Relaxed structures from a DFT study of the gas-phase reaction Ru(chd)(CO)2 + Si(OH)(NH2)3 → RuH(OSi(NH2)3)(chd)(CO)2; second reactant: a molecular model of a silanol on nitride, surface modeled: silicon nitride, chd: 1,3-cyclohexadiene

They can include metastable forms and fragments. Learned potentials proposed many of the starting structures.

A free molecule (8 C, 15 H, 3 N, 3 O, 1 Ru and 1 Si atoms, singlet), relaxed in ωB97X-D3(BJ):
31
pbc="F F F"
Ru 1.2 0.127 -0.285
C -0.221 1.708 0.682
H 0.258 1.709 1.663
C -0.309 2.978 -0.074
H 0.479 3.722 0.063
C -1.356 3.21 -0.877
H -1.442 4.168 -1.4
C -2.467 2.2 -1.045
H -2.93 2.305 -2.038
H -3.262 2.44 -0.313
C -1.985 0.755 -0.846
H -1.528 0.388 -1.779
H -2.849 0.099 -0.656
C -1.006 0.638 0.315
H -1.151 -0.164 1.043
C 1.017 0.849 -1.988
O 0.901 1.295 -3.04
C 2.94 -0.459 -0.682
O 4.016 -0.774 -0.898
H 2.003 1.428 0.141
N -0.394 -2.771 2.293
H -0.599 -3.749 2.407
H -0.711 -2.208 3.065
Si 0.841 -2.183 1.268
N 2.001 -3.446 1.075
H 2.761 -3.319 0.422
H 2.36 -3.862 1.923
N 0.263 -1.92 -0.428
H -0.742 -1.911 -0.54
H 0.641 -2.556 -1.118
O 1.271 -0.697 1.648

The reactants' complex (8 C, 15 H, 3 N, 3 O, 1 Ru and 1 Si atoms, singlet), relaxed in ωB97X-D3(BJ):
31
pbc="F F F"
Ru 0.874 -0.08 0.05
C 1.991 1.215 1.387
H 2.786 0.854 2.044
C 0.638 1.218 1.787
H 0.339 0.823 2.763
C -0.309 1.614 0.77
H -1.364 1.508 1.054
C 0.006 2.859 -0.057
H -0.674 2.899 -0.923
H -0.201 3.765 0.54
C 1.474 2.836 -0.522
H 2.01 3.74 -0.179
H 1.532 2.841 -1.622
C 2.183 1.59 -0.002
H 3.198 1.456 -0.393
C 2.253 -1.359 -0.2
O 3.117 -2.099 -0.364
C 0.398 0.057 -1.762
O 0.211 0.296 -2.872
N -0.554 -1.593 0.931
H -0.034 -2.406 1.24
H -0.944 -1.157 1.759
Si -1.815 -2.004 -0.246
N -3.089 -2.974 0.32
H -3.049 -3.977 0.37
H -3.982 -2.589 0.576
N -0.971 -2.912 -1.411
H -0.074 -2.604 -1.752
H -1.487 -3.415 -2.117
O -2.542 -0.572 -0.576
H -1.923 0.171 -0.595
